Relaxed surfaces of TaSr2Na3O6 (Fddd)

Miller indices refer to the conventional cell with roughly a = 6.7 Å, b = 9.7 Å, c = 20.1 Å. A slab's termination, or an adsorbate's site, needn't be the most stable one. Unless it was free, the lattice is the bulk crystal's, which may come from another functional.

A (103) slab (30 Na, 60 O, 20 Sr and 10 Ta atoms), relaxed in r2SCAN:
120
Lattice="9.7787 0 0 0 14.4616 0 0 0 25.7987" pbc="T T F"
Na 6.113 0.029 7.903
Sr 1.289 0.104 7.949
Sr 3.6 7.335 7.949
Na 8.555 7.26 7.903
O 3.71 0.114 8.002
Sr 3.737 2.532 7.982
O 4.202 4.964 7.999
O 1.18 7.345 8.002
Sr 1.152 9.763 7.982
O 0.687 12.195 7.999
Na 8.497 2.704 8.113
Na 1.005 5.027 8.111
O 8.061 4.98 8.121
O 6.119 6.915 8.131
Na 6.171 9.935 8.113
O 6.607 12.211 8.121
Na 3.884 12.257 8.111
O 8.549 14.146 8.131
O 6.14 2.994 8.178
O 8.528 10.225 8.178
O 1.229 2.596 8.417
Ta 6.13 4.944 8.418
O 3.661 9.826 8.417
Ta 8.538 12.174 8.418
O 6.073 4.98 10.303
O 8.595 12.211 10.303
Na 3.682 0.254 10.394
O 1.251 0.57 10.415
Ta 1.268 2.602 10.422
O 3.285 2.644 10.412
Na 3.562 5.024 10.399
Na 1.208 7.484 10.394
O 3.639 7.801 10.415
Ta 3.621 9.833 10.422
O 1.604 9.874 10.412
Na 1.327 12.255 10.399
Sr 8.558 0.319 10.528
Na 6.004 2.529 10.518
O 9.029 2.648 10.458
O 1.273 4.632 10.473
Sr 8.649 5.029 10.51
Sr 6.11 7.55 10.528
Na 8.664 9.76 10.518
O 5.639 9.878 10.458
O 3.616 11.863 10.473
Sr 6.019 12.26 10.51
O 6.105 0.227 10.89
O 8.563 7.458 10.89
O 1.234 2.596 12.47
O 3.655 9.826 12.47
Sr 3.662 2.646 12.844
Sr 1.227 9.876 12.844
Na 1.284 0.248 12.899
O 4.098 0.248 12.899
Ta 6.106 0.248 12.899
O 8.133 0.248 12.899
O 6.134 2.284 12.866
Na 8.573 2.611 12.858
Na 6.095 5.117 12.941
O 8.534 5.444 12.932
O 0.791 7.479 12.899
Na 3.605 7.479 12.899
O 6.535 7.479 12.899
Ta 8.562 7.479 12.899
O 8.534 9.514 12.866
Na 6.095 9.842 12.858
Na 8.573 12.347 12.941
O 6.134 12.675 12.932
Sr 1.227 5.082 12.954
Sr 3.662 12.313 12.954
O 3.655 5.132 13.329
O 1.234 12.362 13.329
O 6.105 0.269 14.908
O 8.563 7.5 14.908
Sr 8.558 0.177 15.271
Sr 6.019 2.698 15.289
O 3.616 3.095 15.325
O 5.639 5.08 15.341
Na 8.664 5.198 15.281
Sr 6.11 7.408 15.271
Sr 8.649 9.929 15.289
O 1.273 10.326 15.325
O 9.029 12.311 15.341
Na 6.004 12.429 15.281
Na 3.682 0.243 15.405
Na 1.327 2.703 15.4
O 1.604 5.084 15.387
Ta 3.621 5.125 15.377
O 3.639 7.157 15.384
Na 1.208 7.474 15.405
Na 3.562 9.934 15.4
O 3.285 12.315 15.387
Ta 1.268 12.356 15.377
O 1.251 14.388 15.384
O 8.595 2.747 15.496
O 6.073 9.978 15.496
Ta 8.538 2.784 17.381
O 3.661 5.132 17.382
Ta 6.13 10.014 17.381
O 1.229 12.363 17.382
O 8.528 4.733 17.621
O 6.14 11.964 17.621
O 8.549 0.812 17.668
Na 3.884 2.701 17.688
O 6.607 2.747 17.678
Na 6.171 5.023 17.686
O 6.119 8.043 17.668
Na 1.005 9.932 17.688
O 8.061 9.978 17.678
Na 8.497 12.254 17.686
Sr 1.289 0.392 17.85
O 3.71 0.382 17.797
O 0.687 2.763 17.8
Sr 1.152 5.195 17.817
O 1.18 7.613 17.797
Sr 3.6 7.623 17.85
O 4.202 9.994 17.8
Sr 3.737 12.426 17.817
Na 6.113 0.467 17.895
Na 8.555 7.698 17.895

A (010) slab (18 Na, 36 O, 12 Sr and 6 Ta atoms), relaxed in r2SCAN:
72
Lattice="6.7388 0 0 -3.3694 10.3423 0 0 0 28.4889" pbc="T T F"
O -0.842 2.586 7.94
Na -2.527 7.757 7.943
Sr 4.253 0.905 7.967
Sr 0.801 4.266 7.967
O 2.23 6.385 8.127
O -0.545 9.129 8.127
Na 0.757 0.961 8.222
Na 4.297 4.21 8.222
O -0.534 6.354 8.194
O 2.219 9.159 8.194
Ta 0.842 7.757 8.433
O 2.527 2.586 8.505
O 0.842 7.757 10.313
Na -0.842 2.586 10.352
O 3.945 1.13 10.492
O 1.081 1.155 10.544
Ta 2.527 2.586 10.504
O 1.109 4.041 10.492
O 3.973 4.016 10.544
Na -0.85 6.025 10.603
Sr 2.594 6.013 10.579
Sr -0.909 9.5 10.579
Na 2.534 9.489 10.603
O -2.527 7.757 11.012
O 2.527 2.586 12.527
Na 0.842 7.757 12.95
Sr 0.849 0.921 13.029
Na 4.219 0.946 12.995
Na 0.835 4.225 12.995
Sr 4.205 4.25 13.029
O -1.095 6.311 12.984
O 2.774 6.319 13.042
Ta -2.527 7.757 13.012
O -1.089 9.195 13.042
O 2.78 9.202 12.984
O -0.842 2.586 13.471
O -2.527 7.757 15.018
O 4.459 1.148 15.447
O 0.596 4.024 15.447
O 0.589 1.14 15.505
Ta -0.842 2.586 15.477
Na 2.527 2.586 15.539
O 4.465 4.031 15.505
Sr -0.835 6.092 15.46
Na 2.535 6.117 15.494
Na -0.85 9.396 15.494
Sr 2.52 9.422 15.46
O 0.842 7.757 15.962
O -0.842 2.586 17.476
Sr 4.278 0.842 17.91
Na 0.835 0.853 17.886
Sr 0.776 4.329 17.91
Na 4.219 4.318 17.886
O -0.604 6.326 17.945
O 2.288 9.188 17.945
O 2.26 6.301 17.997
Ta 0.842 7.757 17.985
O -0.576 9.212 17.997
Na -2.527 7.757 18.137
O 2.527 2.586 18.175
O 0.842 7.757 19.984
Ta 2.527 2.586 20.056
O 1.151 1.183 20.295
O 3.903 3.988 20.295
Na -0.927 6.132 20.266
Na 2.612 9.381 20.266
O 3.914 1.213 20.361
O 1.14 3.958 20.361
Na -0.842 2.586 20.546
Sr 2.569 6.076 20.522
O -2.527 7.757 20.549
Sr -0.884 9.438 20.522
